Relaxed point defects in SiAlS (R-3m)

Each is one defect in a periodic cell, named by the atoms that it adds and removes. Nearby atoms may have rearranged, and its site needn't be the most stable one. Unless it was free, the lattice is the bulk crystal's, which may come from another functional.

One S vacancy (Al24S23Si24), relaxed in HSE06:
71
Lattice="11.0968 6.4067 0 0 -12.8134 0 3.6989 -4.2711 -11.6658" pbc="T T T"
Si 12.974 -9.625 -11.264
Si 3.699 -6.379 -11.264
Si 5.524 -3.213 -11.261
Si 3.699 -12.814 -11.236
Si 7.392 -12.814 -11.221
Si 5.551 -9.606 -11.22
Si 9.253 -9.616 -11.219
Si 7.396 -6.403 -11.232
Si 11.105 -6.408 -11.221
Si 9.246 -3.209 -11.22
Si 12.942 -3.198 -11.221
Si 11.098 0.002 -11.236
Al 3.694 -12.816 -8.799
Al 7.373 -12.823 -8.784
Al 13.094 -9.688 -8.824
Al 5.532 -9.572 -8.784
Al 9.272 -9.605 -8.783
Al 7.379 -6.387 -8.796
Al 11.111 -6.418 -8.784
Al 3.693 -6.223 -8.824
Al 5.393 -3.277 -8.823
Al 9.213 -3.197 -8.784
Al 12.948 -3.165 -8.785
Al 11.104 0.019 -8.799
S 12.976 -0.994 -7.851
S 5.507 -13.929 -7.847
S 3.691 -10.664 -7.833
S 7.392 -10.663 -7.832
S 11.165 -10.664 -7.849
S 9.241 -7.46 -7.832
S 12.977 -7.525 -7.85
S 5.505 -7.4 -7.849
S 7.319 -4.255 -7.849
S 11.09 -4.258 -7.831
S 9.241 -1.053 -7.833
S 11.105 -6.421 -3.853
S 1.869 -9.616 -3.84
S 5.553 -9.623 -3.816
S 3.706 -6.414 -3.831
S 7.394 -6.415 -3.841
S 1.859 -3.229 -3.827
S 5.555 -3.215 -3.809
S 9.244 -3.21 -3.84
S 3.718 -0.008 -3.839
S 7.404 -0.013 -3.83
S 11.104 -0.012 -3.818
S 9.255 3.177 -3.839
Al 3.702 -10.692 -2.852
Al 1.859 -7.482 -2.861
Al 5.552 -7.482 -2.86
Al 9.248 -7.49 -2.899
Al 7.41 -4.286 -2.852
Al 11.104 -4.274 -2.9
Al 1.864 -1.079 -2.894
Al 5.558 -1.074 -2.856
Al 9.251 -1.077 -2.86
Al 7.404 2.122 -2.859
Al 3.707 -4.285 -2.847
Al 11.101 2.126 -2.849
Si 9.238 -7.48 -0.471
Si 11.098 -4.258 -0.471
Si 1.86 -1.07 -0.467
Si 3.694 -10.682 -0.407
Si 1.85 -7.469 -0.424
Si 5.544 -7.477 -0.424
Si 3.706 -4.272 -0.414
Si 7.407 -4.276 -0.407
Si 5.554 -1.071 -0.42
Si 9.249 -1.062 -0.424
Si 7.393 2.135 -0.423
Si 11.097 2.141 -0.407
